Relaxed surfaces of ZrGe (Pnma)

Miller indices refer to the conventional cell with roughly a = 7.1 Å, b = 3.9 Å, c = 5.4 Å. A slab's termination, or an adsorbate's site, needn't be the most stable one. Unless it was free, the lattice is the bulk crystal's, which may come from another functional.

A (210) slab (16 Ge and 16 Zr atoms), relaxed in r2SCAN:
32
Lattice="5.4082 0 0 0 10.5733 0 0 0 23.7063" pbc="T T F"
Ge 4.578 1.909 7.389
Ge 3.534 7.196 7.389
Zr 4.703 4.603 7.816
Zr 3.409 9.89 7.816
Ge 1.921 5.263 7.991
Ge 0.783 10.55 7.991
Zr 2.001 2.485 8.272
Zr 0.703 7.771 8.272
Zr 4.7 1.738 10.237
Ge 3.463 4.262 10.18
Zr 3.412 7.025 10.237
Ge 4.65 9.549 10.18
Zr 0.7 4.884 10.758
Zr 2.005 10.171 10.758
Ge 1.848 2.352 10.978
Ge 0.856 7.639 10.978
Ge 3.56 1.39 12.728
Ge 4.552 6.677 12.728
Zr 3.404 4.145 12.948
Zr 4.709 9.431 12.948
Zr 0.708 2.004 13.469
Ge 0.759 4.767 13.526
Zr 1.996 7.291 13.469
Ge 1.946 10.053 13.526
Zr 3.407 1.258 15.434
Zr 4.705 6.545 15.434
Ge 4.626 3.766 15.715
Ge 3.487 9.052 15.715
Zr 1.999 4.426 15.891
Zr 0.705 9.713 15.891
Ge 0.83 1.833 16.317
Ge 1.874 7.12 16.317

A (001) slab (12 Ge and 12 Zr atoms), relaxed in r2SCAN:
24
Lattice="3.916 0 0 0 7.1032 0 0 0 29.8031" pbc="T T F"
Ge 0.979 6.834 7.583
Zr 2.937 5.005 7.684
Ge 0.979 3.184 8.4
Zr 2.937 1.232 8.812
Zr 0.979 5.806 10.234
Ge 2.937 3.877 10.32
Ge 2.937 0.33 11.391
Zr 0.979 2.289 11.428
Zr 2.937 4.826 12.919
Ge 0.979 6.777 13.037
Ge 0.979 3.213 14.044
Zr 2.937 1.272 14.19
Zr 0.979 5.831 15.613
Ge 2.937 3.89 15.759
Ge 2.937 0.326 16.766
Zr 0.979 2.277 16.884
Zr 2.937 4.814 18.375
Ge 0.979 6.774 18.412
Ge 0.979 3.226 19.484
Zr 2.937 1.297 19.569
Zr 0.979 5.871 20.991
Ge 2.937 3.919 21.403
Zr 0.979 2.099 22.12
Ge 2.937 0.269 22.22

A (110) slab (12 Ge and 12 Zr atoms), relaxed in r2SCAN:
24
Lattice="5.4082 0 0 0 8.1111 0 0 0 24.7893" pbc="T T F"
Zr 4.852 3.612 7.826
Ge 2.163 4.484 7.883
Ge 4.599 0.994 8.133
Zr 2.046 1.83 8.848
Zr 3.415 6.758 9.265
Ge 0.787 7.543 9.403
Ge 3.486 4.133 10.072
Zr 0.706 4.965 10.409
Zr 4.714 1.765 10.921
Ge 1.868 2.611 11.428
Ge 4.616 7.253 11.69
Zr 1.997 8.04 12.094
Zr 3.411 4.949 12.695
Ge 0.793 5.737 13.1
Ge 3.541 2.268 13.361
Zr 0.694 3.114 13.868
Zr 4.702 8.024 14.38
Ge 1.922 0.746 14.718
Ge 4.621 5.447 15.387
Zr 1.993 6.231 15.524
Zr 3.362 3.049 15.941
Ge 0.809 3.885 16.656
Ge 3.246 0.395 16.906
Zr 0.556 1.266 16.963

A (211) slab (20 Ge and 20 Zr atoms), relaxed in r2SCAN:
40
Lattice="6.6771 0 0 -2.0838 9.5234 0 0 0 25.7121" pbc="T T F"
Ge 1.297 2.63 7.561
Zr 0.071 0.085 7.745
Ge 4.506 6.85 7.983
Ge 0.222 7.834 7.985
Ge 5.461 2.603 8.226
Zr 3.351 4.293 8.249
Zr 3.255 0.868 8.335
Zr 0.004 5.069 8.765
Zr 2.306 7.554 9.803
Ge 5.59 0.516 10.102
Zr 1.011 2.28 10.431
Ge 4.613 5.748 10.445
Ge 2.072 4.856 10.511
Zr -1.049 8.31 10.558
Ge 3.115 0.578 11
Zr 4.387 3.046 11.043
Zr 0.013 5.439 12.216
Ge 1.248 7.898 12.38
Zr 5.423 0.162 12.838
Ge 2.311 3.624 12.83
Ge -0.227 2.747 12.882
Zr 3.338 6.209 12.874
Ge -1.248 7.996 13.332
Zr 2.071 0.932 13.496
Zr 4.374 3.325 14.669
Ge -1.031 5.793 14.712
Ge 0.012 1.515 15.201
Zr 1.049 7.584 15.154
Ge 4.148 0.623 15.267
Zr 1.073 4.09 15.281
Ge 3.171 5.855 15.61
Zr 4.371 8.34 15.909
Zr 2.08 1.301 16.947
Zr -1.171 5.502 17.378
Zr 5.409 2.077 17.464
Ge 3.3 3.767 17.486
Ge -0.222 8.06 17.727
Ge 2.171 9.044 17.73
Zr 2.013 6.285 17.967
Ge 0.786 3.74 18.151
